Relaxed crystal structures

LuCu6O8 (Fm-3m), relaxed in r2SCAN+U:
{"group": "Fm-3m", "cell": {"a": 9.215}, "sites": [["Lu", "4a", 0, 0, 0], ["Cu", "24d", 0, 0.25, 0.25], ["O", "32f", 0.1427, 0.1427, 0.1427]]}
